Relaxed surfaces of B2S3 (C2)

Miller indices refer to the conventional cell with roughly a = 14.1 Å, b = 11.8 Å, c = 11.8 Å, beta = 122.9°. A slab's termination, or an adsorbate's site, needn't be the most stable one. Unless it was free, the lattice is the bulk crystal's, which may come from another functional.

A (20-1) slab (16 B and 24 S atoms), relaxed in r2SCAN with the first 16 atoms held:
40
Lattice="11.4955 0 0 -5.483 10.1037 0 0 0 26.9789" pbc="T T F"
S 4.508 1.075 11.232
S -0.688 8.142 11.882
S 2.118 9.338 12.531
B 0.527 8.702 13.121
B 8.252 0.326 13.858
S 10.007 0.089 14.175
S 7.111 1.575 14.487
S 0.367 8.167 14.849
S -2.203 9.884 14.808
B 10.625 1.419 15.232
B -1.404 8.343 15.298
S 0.941 1.582 15.411
B 8.003 2.745 15.524
B -3.821 10.015 15.59
S 9.738 2.778 16.014
S 7.004 4.218 15.973
S 3.142 5.482 7.146
S 0.254 4.134 7.462
S 6.028 4.643 7.455
S 8.904 3.179 7.674
B 1.382 5.494 7.804
B -1.482 4.605 7.859
B 4.292 4.383 8.012
B 7.112 3.398 8.173
S -2.125 6.221 8.349
S 1.023 7.114 8.516
B -0.761 7.355 8.632
S -1.293 9.104 8.935
S 6.689 2.032 9.283
S 3.662 3.276 9.293
B 4.968 2.16 9.813
B -0.837 9.473 10.641
S -2.021 7.002 16.333
S -4.707 8.842 16.636
B -3.669 7.409 16.953
B 7.378 4.635 17.7
S 7.142 6.331 18.277
S 7.617 3.264 18.885
B 8.084 4.114 20.353
S 8.527 4.79 21.744

A (10-1) slab (32 B and 48 S atoms), relaxed in r2SCAN with the first 24 atoms held:
80
Lattice="12.443 0 0 0 23.5147 0 0 0 24.807" pbc="T T F"
S 3.438 11.073 10.634
S 3.438 22.83 10.634
S 8.936 3.229 10.848
S 8.936 14.986 10.848
B 10.128 1.868 10.953
B 10.128 13.626 10.953
S 1.073 1.489 11.238
S 1.073 13.246 11.238
B 2.716 0.774 11.42
B 2.716 12.531 11.42
S 10.05 0.766 12.404
S 3.828 1.841 12.404
S 10.05 12.523 12.404
S 3.828 13.598 12.404
B 4.941 0.774 13.387
B 4.941 12.531 13.387
S 6.584 1.489 13.569
S 6.584 13.246 13.569
B 9.971 1.868 13.854
B 9.971 13.626 13.854
S 11.163 3.229 13.959
S 11.163 14.986 13.959
S 4.218 11.073 14.173
S 4.218 22.83 14.173
S 1.037 7.213 6.854
S 12.174 5.761 7.552
S 3.037 20.777 8.25
B 1.663 7.859 8.391
S 3.02 9.096 8.369
S 0.601 22.73 8.949
S 8.647 5.612 8.992
B 9.355 7.213 9.045
S 0.591 10.9 9.024
S 9.871 8.744 9.071
B 12.302 6.028 9.317
S 11.011 1.426 9.445
B 2.291 10.399 9.419
S 11.006 13.139 9.46
B 2.042 20.21 9.553
B 2.156 21.908 9.62
B 0.16 0.613 9.944
S 1.565 18.48 9.908
B 9.784 4.602 10.028
S 1.043 7.227 9.956
B 0.142 12.334 9.993
S 8.69 17.912 10.071
B 12.296 18.32 10.355
B 9.882 19.076 10.426
S 11.477 4.948 10.529
B 9.871 16.488 10.45
S 11.672 16.6 10.475
S 11.328 19.885 10.748
S 8.772 19.885 14.059
S 8.623 4.948 14.278
S 8.428 16.6 14.332
B 10.228 16.488 14.357
B 10.218 19.076 14.381
B 7.803 18.32 14.452
S 11.41 17.912 14.736
B 10.315 4.602 14.78
B 7.515 12.334 14.814
B 7.497 0.613 14.863
S 6.614 7.227 14.851
S 6.092 18.48 14.899
B 5.5 21.908 15.188
S 9.094 13.139 15.347
B 5.615 20.21 15.254
S 9.089 1.426 15.362
B 5.366 10.399 15.388
B 7.797 6.028 15.49
S 10.229 8.744 15.736
S 11.452 5.612 15.815
B 10.744 7.213 15.762
S 7.066 10.9 15.783
S 7.056 22.73 15.858
B 5.994 7.859 16.416
S 4.637 9.096 16.438
S 4.619 20.777 16.557
S 7.926 5.761 17.255
S 6.62 7.213 17.953

A (31-1) slab (24 B and 36 S atoms), relaxed in r2SCAN with the first 20 atoms held:
60
Lattice="11.4955 0 0 2.1597 16.5476 0 0 0 25.8604" pbc="T T F"
S 12.664 10.984 11.11
S 9.93 9.665 11.687
B 7.645 16.256 11.777
S 3.895 0.535 12.038
B 11.665 9.844 12.144
S 6.988 2.754 12.428
S 7.231 8.84 12.742
S 7.384 5.737 12.839
B 9.043 8.769 12.974
S 8.86 16.278 13.136
B 6.338 4.309 13.162
B 6.51 7.252 13.293
S 12.557 9.228 13.58
B 6.788 1.467 13.687
S 4.696 4.209 13.905
S 4.892 7.468 14.056
B 4.094 5.865 14.27
S 9.661 8.017 14.497
B 11.416 8.367 14.682
S 2.323 5.898 14.751
S 11.142 9.27 5.563
S 4.497 2.592 6.297
B 11.559 9.194 7.113
S 1.67 2.075 7.34
B 3.498 2.059 7.608
S 12.619 12.026 8.162
S 12.88 15.018 8.604
S 10.466 1.583 8.659
B 0.814 1.419 8.75
S 11.989 8.987 8.81
B 11.883 13.557 8.889
B 11.937 16.506 9.048
S 4.36 1.58 9.168
B 12.29 10.704 9.341
S 10.239 13.37 9.608
S 8.104 0.084 9.723
B 9.557 15.001 9.971
S 1.421 0.744 10.317
B 3.212 0.928 10.361
S 7.808 14.96 10.512
S 6.972 1.905 15.429
B 2.165 6.951 16.172
S 3.319 10.098 16.248
B 6.341 0.401 16.306
S 12.054 7.986 16.427
S 4.546 0.304 16.487
B 2.337 8.675 16.755
B 2.627 11.636 16.921
S 3.915 12.902 16.931
S 9.805 15.911 16.967
S 12.399 11.69 17.441
B 6.25 15.497 17.594
S 3.111 7.285 17.668
B 3.301 14.369 17.766
B 9.086 14.562 17.918
B 11.974 13.354 18.026
S 4.457 15.725 18.125
S 7.322 14.25 18.345
S 13.065 14.768 18.276
S 10.192 13.285 18.601

A (010) slab (16 B and 24 S atoms), relaxed in r2SCAN with the first 18 atoms held:
40
Lattice="11.8429 0 0 -4.0223 11.7749 0 0 0 23.9973" pbc="T T F"
S 8.134 3.903 9.557
S -0.313 7.872 9.557
B 7.208 5.374 10.046
B 0.613 6.401 10.046
S -0.179 5.337 11.319
S 7.999 6.438 11.319
S 0 0 12.707
B 8.485 5.344 12.679
B -0.664 6.431 12.679
S 9.849 2.231 13.058
S -2.028 9.544 13.058
S 7.346 4.037 13.22
S 0.475 7.738 13.22
B 10.552 0.734 13.773
S -2.011 5.887 13.781
B -2.732 11.04 13.773
B 8.373 2.716 13.974
B -0.552 9.059 13.974
S 3.91 5.887 6.84
S 5.813 3.588 7.287
S 2.008 8.187 7.287
S 7.972 1.473 7.612
S -0.152 10.302 7.612
B 5.178 5.147 7.926
B 2.643 6.628 7.926
B 6.55 0.491 8.146
B 1.27 11.284 8.146
B 7.262 3.063 8.227
B 0.558 8.712 8.227
S 2.112 5.677 9.365
S 5.709 6.097 9.365
S 5.921 0 9.777
S 2.138 0.326 15.031
S 5.683 11.449 15.031
S 7.686 2.185 15.521
S 0.134 9.59 15.521
B 8.115 0.437 15.556
B -0.294 11.338 15.556
S 5.055 0.635 16.204
S 2.766 11.139 16.204
